Relaxed structures from a DFT study of the reaction NH3* → NH2* + H* on Mo(110) precovered with 6.2 Br per nm²

They can include metastable forms and reference structures, such as a clean host or a free molecule. Learned potentials proposed many of the starting structures, and made any amorphous part.

A slab (Br7Mo64), relaxed in rev-vdW-DF2 with the first 32 atoms held:
71
Lattice="10.9074 0 0 -3.6358 10.2836 0 0 0 22.5" pbc="T T F"
Mo 0 0 6
Mo 2.727 0 6
Mo 5.454 0 6
Mo 8.181 0 6
Mo -0.909 2.571 6
Mo 1.818 2.571 6
Mo 4.545 2.571 6
Mo 7.272 2.571 6
Mo -1.818 5.142 6
Mo 0.909 5.142 6
Mo 3.636 5.142 6
Mo 6.363 5.142 6
Mo -2.727 7.713 6
Mo 0 7.713 6
Mo 2.727 7.713 6
Mo 5.454 7.713 6
Mo 0.909 1.285 8.226
Mo 3.636 1.285 8.226
Mo 6.363 1.285 8.226
Mo 9.089 1.285 8.226
Mo 0 3.856 8.226
Mo 2.727 3.856 8.226
Mo 5.454 3.856 8.226
Mo 8.181 3.856 8.226
Mo -0.909 6.427 8.226
Mo 1.818 6.427 8.226
Mo 4.545 6.427 8.226
Mo 7.272 6.427 8.226
Mo -1.818 8.998 8.226
Mo 0.909 8.998 8.226
Mo 3.636 8.998 8.226
Mo 6.363 8.998 8.226
Mo 4.541 2.581 10.45
Mo 6.377 5.132 10.41
Mo 8.169 7.713 10.45
Mo -0.002 0.002 10.481
Mo 5.456 0.002 10.475
Mo 8.165 0.01 10.452
Mo -0.895 2.561 10.47
Mo 1.816 2.572 10.481
Mo 7.288 2.572 10.471
Mo 3.626 5.149 10.48
Mo 9.094 5.127 10.471
Mo 0.894 5.153 10.453
Mo -0.001 7.71 10.475
Mo 2.739 7.704 10.454
Mo 5.444 7.719 10.479
Mo -0.894 10.272 10.451
Mo 4.633 6.364 12.54
Mo 0.952 8.967 12.546
Mo 0.967 1.244 12.57
Mo 6.339 1.322 12.563
Mo 2.663 3.884 12.571
Mo 8.11 3.906 12.561
Mo -0.952 6.438 12.563
Mo 6.315 9.048 12.57
Mo 3.64 1.296 12.737
Mo 9.095 1.281 12.742
Mo 5.462 3.817 12.658
Mo 0.006 3.852 12.742
Mo 1.815 6.419 12.738
Mo 7.311 6.431 12.658
Mo -1.826 8.99 12.738
Mo 3.642 9.002 12.738
Br 7.398 0.545 14.802
Br -0.142 2.029 14.783
Br 3.936 3.181 14.774
Br 0.134 5.697 14.802
Br 3.511 7.157 14.754
Br 7.403 8.083 14.773
Br -0.171 9.762 14.767
